Relaxed structures: PbCdBr2I2

In PbCdBr2I2, every Cd atom was replaced by Mn, Zn or Hg. Each began in the structure of PbCdBr2I2, and the atoms and the lattice relaxed within its symmetry.

PbCdBr2I2 (C2/m), relaxed in vdW-DF3-opt2 (Quantum ESPRESSO):
{"group": "C2/m", "cell": {"a": 15.081, "b": 4.301, "c": 7.57, "beta": 119.39}, "sites": [["Br", "4i", 0.123, 0.5, 0.3083], ["Cd", "2d", 0, 0.5, 0.5], ["I", "4i", 0.1361, 0, 0.7765], ["Pb", "2a", 0, 0, 0]]}

PbCdBr2I2 (C2/m), relaxed in LDA+U (VASP):
{"group": "C2/m", "cell": {"a": 14.702, "b": 4.215, "c": 7.416, "beta": 119.53}, "sites": [["Br", "4i", 0.1237, 0.5, 0.3108], ["Cd", "2d", 0, 0.5, 0.5], ["I", "4i", 0.1376, 0, 0.7768], ["Pb", "2a", 0, 0, 0]]}

PbCdBr2I2 (C2/m), relaxed in r2SCAN+rVV10 (our DFT code):
{"group": "C2/m", "cell": {"a": 15.122, "b": 4.286, "c": 7.55, "beta": 118.9}, "sites": [["Br", "4i", 0.1205, 0.5, 0.3067], ["Cd", "2d", 0, 0.5, 0.5], ["I", "4i", 0.1345, 0, 0.774], ["Pb", "2a", 0, 0, 0]]}

PbCdBr2I2 (C2/m), relaxed in HSE06+D3(BJ) (our DFT code):
{"group": "C2/m", "cell": {"a": 14.795, "b": 4.259, "c": 7.504, "beta": 119.67}, "sites": [["Br", "4i", 0.1236, 0.5, 0.3103], ["Cd", "2d", 0, 0.5, 0.5], ["I", "4i", 0.1372, 0, 0.7773], ["Pb", "2a", 0, 0, 0]]}

PbCdBr2I2 (C2/m), relaxed in LDA (CP2K):
{"group": "C2/m", "cell": {"a": 14.759, "b": 4.22, "c": 7.379, "beta": 119.17}, "sites": [["Br", "4i", 0.1241, 0.5, 0.3071], ["Cd", "2d", 0, 0.5, 0.5], ["I", "4i", 0.1375, 0, 0.7786], ["Pb", "2a", 0, 0, 0]]}

PbMnBr2I2 (C2/m), spin-polarized, relaxed in rVV10 (our DFT code):
{"group": "C2/m", "cell": {"a": 14.697, "b": 4.259, "c": 7.601, "beta": 119.35}, "sites": [["Br", "4i", 0.1217, 0.5, 0.3216], ["I", "4i", 0.1362, 0, 0.7683], ["Mn", "2d", 0, 0.5, 0.5], ["Pb", "2a", 0, 0, 0]]}

PbMnBr2I2 (C2/m), spin-polarized, relaxed in LDA+U (VASP):
{"group": "C2/m", "cell": {"a": 14.469, "b": 4.148, "c": 7.388, "beta": 118.9}, "sites": [["Br", "4i", 0.1204, 0.5, 0.3187], ["I", "4i", 0.1355, 0, 0.7683], ["Mn", "2d", 0, 0.5, 0.5], ["Pb", "2a", 0, 0, 0]]}

PbMnBr2I2 (C2/m), spin-polarized, relaxed in r2SCAN+rVV10 (our DFT code):
{"group": "C2/m", "cell": {"a": 14.834, "b": 4.217, "c": 7.51, "beta": 118.54}, "sites": [["Br", "4i", 0.118, 0.5, 0.3161], ["I", "4i", 0.1329, 0, 0.7662], ["Mn", "2d", 0, 0.5, 0.5], ["Pb", "2a", 0, 0, 0]]}

PbMnBr2I2 (C2/m), spin-polarized, relaxed in HSE06+D3(BJ) (our DFT code):
{"group": "C2/m", "cell": {"a": 14.521, "b": 4.189, "c": 7.457, "beta": 119.24}, "sites": [["Br", "4i", 0.1212, 0.5, 0.3192], ["I", "4i", 0.1359, 0, 0.77], ["Mn", "2d", 0, 0.5, 0.5], ["Pb", "2a", 0, 0, 0]]}

PbZnBr2I2 (C2/m), relaxed in rVV10 (our DFT code):
{"group": "C2/m", "cell": {"a": 14.684, "b": 4.217, "c": 7.598, "beta": 119.79}, "sites": [["Br", "4i", 0.1228, 0.5, 0.3253], ["I", "4i", 0.1355, 0, 0.7663], ["Pb", "2a", 0, 0, 0], ["Zn", "2d", 0, 0.5, 0.5]]}

PbZnBr2I2 (C2/m), relaxed in LDA+U (VASP):
{"group": "C2/m", "cell": {"a": 14.253, "b": 4.06, "c": 7.377, "beta": 119.27}, "sites": [["Br", "4i", 0.12, 0.5, 0.329], ["I", "4i", 0.1339, 0, 0.7615], ["Pb", "2a", 0, 0, 0], ["Zn", "2d", 0, 0.5, 0.5]]}

PbZnBr2I2 (C2/m), relaxed in r2SCAN+rVV10 (our DFT code):
{"group": "C2/m", "cell": {"a": 14.713, "b": 4.148, "c": 7.505, "beta": 118.94}, "sites": [["Br", "4i", 0.1185, 0.5, 0.323], ["I", "4i", 0.1315, 0, 0.7615], ["Pb", "2a", 0, 0, 0], ["Zn", "2d", 0, 0.5, 0.5]]}

PbZnBr2I2 (C2/m), relaxed in HSE06+D3(BJ) (our DFT code):
{"group": "C2/m", "cell": {"a": 14.416, "b": 4.124, "c": 7.449, "beta": 119.56}, "sites": [["Br", "4i", 0.1211, 0.5, 0.3257], ["I", "4i", 0.1342, 0, 0.7648], ["Pb", "2a", 0, 0, 0], ["Zn", "2d", 0, 0.5, 0.5]]}

PbHgBr2I2 (C2/m), unstable to distortion according to a learned potential, relaxed in rVV10 (our DFT code):
{"group": "C2/m", "cell": {"a": 15.001, "b": 4.368, "c": 7.665, "beta": 119.75}, "sites": [["Br", "4i", 0.1297, 0.5, 0.9521], ["Hg", "2d", 0, 0.5, 0.5], ["I", "4i", 0.1402, 0, 0.4943], ["Pb", "2a", 0, 0, 0]]}

PbHgBr2I2 (C2/m), unstable to distortion according to a learned potential, relaxed in vdW-DF3-opt2 (Quantum ESPRESSO):
{"group": "C2/m", "cell": {"a": 15.031, "b": 4.315, "c": 7.585, "beta": 119.24}, "sites": [["Br", "4i", 0.1275, 0.5, 0.9496], ["Hg", "2d", 0, 0.5, 0.5], ["I", "4i", 0.1373, 0, 0.4917], ["Pb", "2a", 0, 0, 0]]}

PbHgBr2I2 (C2/m), unstable to distortion according to a learned potential, relaxed in LDA+U (VASP):
{"group": "C2/m", "cell": {"a": 14.608, "b": 4.235, "c": 7.423, "beta": 119.49}, "sites": [["Br", "4i", 0.1286, 0.5, 0.9478], ["Hg", "2d", 0, 0.5, 0.5], ["I", "4i", 0.1392, 0, 0.4943], ["Pb", "2a", 0, 0, 0]]}

PbHgBr2I2 (C2/m), unstable to distortion according to a learned potential, relaxed in r2SCAN+rVV10 (our DFT code):
{"group": "C2/m", "cell": {"a": 15.176, "b": 4.287, "c": 7.567, "beta": 119.26}, "sites": [["Br", "4i", 0.1252, 0.5, 0.9464], ["Hg", "2d", 0, 0.5, 0.5], ["I", "4i", 0.1349, 0, 0.4912], ["Pb", "2a", 0, 0, 0]]}

PbHgBr2I2 (C2/m), unstable to distortion according to a learned potential, relaxed in HSE06+D3(BJ) (our DFT code):
{"group": "C2/m", "cell": {"a": 14.794, "b": 4.262, "c": 7.528, "beta": 119.82}, "sites": [["Br", "4i", 0.1278, 0.5, 0.9477], ["Hg", "2d", 0, 0.5, 0.5], ["I", "4i", 0.1372, 0, 0.4934], ["Pb", "2a", 0, 0, 0]]}

PbHgBr2I2 (C2/m), unstable to distortion according to a learned potential, relaxed in LDA (CP2K):
{"group": "C2/m", "cell": {"a": 14.718, "b": 4.239, "c": 7.382, "beta": 119.36}, "sites": [["Br", "4i", 0.1279, 0.5, 0.9497], ["Hg", "2d", 0, 0.5, 0.5], ["I", "4i", 0.1389, 0, 0.4931], ["Pb", "2a", 0, 0, 0]]}

PbMnBr2I2 (C2/m), held on the lattice of PbCdBr2I2, spin-polarized, relaxed in r2SCAN+D3(BJ) (our DFT code):
{"group": "C2/m", "cell": {"a": 15.186, "b": 4.3, "c": 7.572, "beta": 118.82}, "sites": [["Br", "4i", 0.1133, 0.5, 0.3131], ["I", "4i", 0.1295, 0, 0.7648], ["Mn", "2d", 0, 0.5, 0.5], ["Pb", "2a", 0, 0, 0]]}

PbMnBr2I2 (C2/m), held on the lattice of PbCdBr2I2, spin-polarized, relaxed in rVV10 (our DFT code):
{"group": "C2/m", "cell": {"a": 15.035, "b": 4.346, "c": 7.649, "beta": 119.82}, "sites": [["Br", "4i", 0.1177, 0.5, 0.3197], ["I", "4i", 0.1333, 0, 0.768], ["Mn", "2d", 0, 0.5, 0.5], ["Pb", "2a", 0, 0, 0]]}

PbMnBr2I2 (C2/m), held on the lattice of PbCdBr2I2, spin-polarized, relaxed in LDA+U (VASP):
{"group": "C2/m", "cell": {"a": 14.699, "b": 4.216, "c": 7.416, "beta": 119.52}, "sites": [["Br", "4i", 0.1176, 0.5, 0.3179], ["I", "4i", 0.1334, 0, 0.7687], ["Mn", "2d", 0, 0.5, 0.5], ["Pb", "2a", 0, 0, 0]]}

PbMnBr2I2 (C2/m), held on the lattice of PbCdBr2I2, spin-polarized, relaxed in r2SCAN+rVV10 (our DFT code):
{"group": "C2/m", "cell": {"a": 15.12, "b": 4.286, "c": 7.552, "beta": 118.91}, "sites": [["Br", "4i", 0.1144, 0.5, 0.3144], ["I", "4i", 0.1303, 0, 0.7657], ["Mn", "2d", 0, 0.5, 0.5], ["Pb", "2a", 0, 0, 0]]}

PbMnBr2I2 (C2/m), held on the lattice of PbCdBr2I2, spin-polarized, relaxed in HSE06+D3(BJ) (our DFT code):
{"group": "C2/m", "cell": {"a": 14.795, "b": 4.259, "c": 7.504, "beta": 119.67}, "sites": [["Br", "4i", 0.118, 0.5, 0.3177], ["I", "4i", 0.1334, 0, 0.7697], ["Mn", "2d", 0, 0.5, 0.5], ["Pb", "2a", 0, 0, 0]]}
